Relaxed structures: Y4S3O4

Hydrostatic pressure was applied to Y4S3O4. The atoms and the lattice relaxed at each pressure.

Y4S3O4 (Amm2), relaxed in HSE06 (VASP):
{"group": "Amm2", "cell": {"a": 8.136, "b": 3.763, "c": 12.057}, "sites": [["O", "2a", 0, 0, 0.5923], ["O", "2b", 0.5, 0, 0.6192], ["O", "4c", 0.2449, 0, 0.085], ["S", "2a", 0, 0, 0.3172], ["S", "4c", 0.3699, 0, 0.3514], ["Y", "2a", 0, 0, 0.9999], ["Y", "2b", 0.5, 0, 0.0177], ["Y", "4c", 0.2356, 0, 0.6859]]}

Y4S3O4 (Amm2), relaxed in PBEsol (VASP):
{"group": "Amm2", "cell": {"a": 8.048, "b": 3.75, "c": 11.969}, "sites": [["O", "2a", 0, 0, 0.5918], ["O", "2b", 0.5, 0, 0.6192], ["O", "4c", 0.2448, 0, 0.0854], ["S", "2a", 0, 0, 0.3167], ["S", "4c", 0.3653, 0, 0.352], ["Y", "2a", 0, 0, 0.999], ["Y", "2b", 0.5, 0, 0.0158], ["Y", "4c", 0.2362, 0, 0.6868]]}

Y4S3O4 (Amm2), at 1.5 GPa, relaxed in HSE06 (VASP):
{"group": "Amm2", "cell": {"a": 8.099, "b": 3.749, "c": 11.983}, "sites": [["O", "2a", 0, 0, 0.5919], ["O", "2b", 0.5, 0, 0.62], ["O", "4c", 0.2448, 0, 0.0848], ["S", "2a", 0, 0, 0.3165], ["S", "4c", 0.3694, 0, 0.3517], ["Y", "2a", 0, 0, 0.9991], ["Y", "2b", 0.5, 0, 0.0175], ["Y", "4c", 0.2354, 0, 0.6865]]}

Y4S3O4 (Amm2), at 1.5 GPa, relaxed in PBEsol (VASP):
{"group": "Amm2", "cell": {"a": 8.013, "b": 3.736, "c": 11.895}, "sites": [["O", "2a", 0, 0, 0.5914], ["O", "2b", 0.5, 0, 0.6199], ["O", "4c", 0.2446, 0, 0.0852], ["S", "2a", 0, 0, 0.316], ["S", "4c", 0.3648, 0, 0.3524], ["Y", "2a", 0, 0, 0.9982], ["Y", "2b", 0.5, 0, 0.0156], ["Y", "4c", 0.236, 0, 0.6873]]}

Y4S3O4 (Amm2), at 1.5 GPa, relaxed in r2SCAN (VASP):
{"group": "Amm2", "cell": {"a": 8.119, "b": 3.761, "c": 12.001}, "sites": [["O", "2a", 0, 0, 0.592], ["O", "2b", 0.5, 0, 0.6202], ["O", "4c", 0.2448, 0, 0.0847], ["S", "2a", 0, 0, 0.3165], ["S", "4c", 0.3681, 0, 0.3518], ["Y", "2a", 0, 0, 0.9988], ["Y", "2b", 0.5, 0, 0.0168], ["Y", "4c", 0.2357, 0, 0.6868]]}

Y4S3O4 (Amm2), at 3 GPa, relaxed in HSE06 (VASP):
{"group": "Amm2", "cell": {"a": 8.064, "b": 3.736, "c": 11.913}, "sites": [["O", "2a", 0, 0, 0.5916], ["O", "2b", 0.5, 0, 0.6207], ["O", "4c", 0.2447, 0, 0.0847], ["S", "2a", 0, 0, 0.3158], ["S", "4c", 0.3689, 0, 0.352], ["Y", "2a", 0, 0, 0.9984], ["Y", "2b", 0.5, 0, 0.0173], ["Y", "4c", 0.2352, 0, 0.6869]]}

Y4S3O4 (Amm2), at 3 GPa, relaxed in PBEsol (VASP):
{"group": "Amm2", "cell": {"a": 7.979, "b": 3.723, "c": 11.826}, "sites": [["O", "2a", 0, 0, 0.591], ["O", "2b", 0.5, 0, 0.6206], ["O", "4c", 0.2445, 0, 0.0851], ["S", "2a", 0, 0, 0.3153], ["S", "4c", 0.3644, 0, 0.3527], ["Y", "2a", 0, 0, 0.9974], ["Y", "2b", 0.5, 0, 0.0154], ["Y", "4c", 0.2357, 0, 0.6878]]}

Y4S3O4 (Amm2), at 3 GPa, relaxed in r2SCAN (VASP):
{"group": "Amm2", "cell": {"a": 8.085, "b": 3.748, "c": 11.932}, "sites": [["O", "2a", 0, 0, 0.5916], ["O", "2b", 0.5, 0, 0.6209], ["O", "4c", 0.2447, 0, 0.0846], ["S", "2a", 0, 0, 0.3159], ["S", "4c", 0.3677, 0, 0.3521], ["Y", "2a", 0, 0, 0.9981], ["Y", "2b", 0.5, 0, 0.0166], ["Y", "4c", 0.2355, 0, 0.6873]]}

Y4S3O4 (Amm2), at 4.5 GPa, relaxed in HSE06 (VASP):
{"group": "Amm2", "cell": {"a": 8.032, "b": 3.723, "c": 11.847}, "sites": [["O", "2a", 0, 0, 0.5912], ["O", "2b", 0.5, 0, 0.6214], ["O", "4c", 0.2446, 0, 0.0846], ["S", "2a", 0, 0, 0.3152], ["S", "4c", 0.3686, 0, 0.3523], ["Y", "2a", 0, 0, 0.9976], ["Y", "2b", 0.5, 0, 0.0171], ["Y", "4c", 0.235, 0, 0.6874]]}

Y4S3O4 (Amm2), at 4.5 GPa, relaxed in PBEsol (VASP):
{"group": "Amm2", "cell": {"a": 7.947, "b": 3.711, "c": 11.761}, "sites": [["O", "2a", 0, 0, 0.5906], ["O", "2b", 0.5, 0, 0.6213], ["O", "4c", 0.2444, 0, 0.085], ["S", "2a", 0, 0, 0.3146], ["S", "4c", 0.3639, 0, 0.353], ["Y", "2a", 0, 0, 0.9966], ["Y", "2b", 0.5, 0, 0.0152], ["Y", "4c", 0.2355, 0, 0.6883]]}

Y4S3O4 (Amm2), at 4.5 GPa, relaxed in r2SCAN (VASP):
{"group": "Amm2", "cell": {"a": 8.052, "b": 3.736, "c": 11.867}, "sites": [["O", "2a", 0, 0, 0.5913], ["O", "2b", 0.5, 0, 0.6216], ["O", "4c", 0.2446, 0, 0.0845], ["S", "2a", 0, 0, 0.3152], ["S", "4c", 0.3672, 0, 0.3524], ["Y", "2a", 0, 0, 0.9973], ["Y", "2b", 0.5, 0, 0.0164], ["Y", "4c", 0.2353, 0, 0.6877]]}
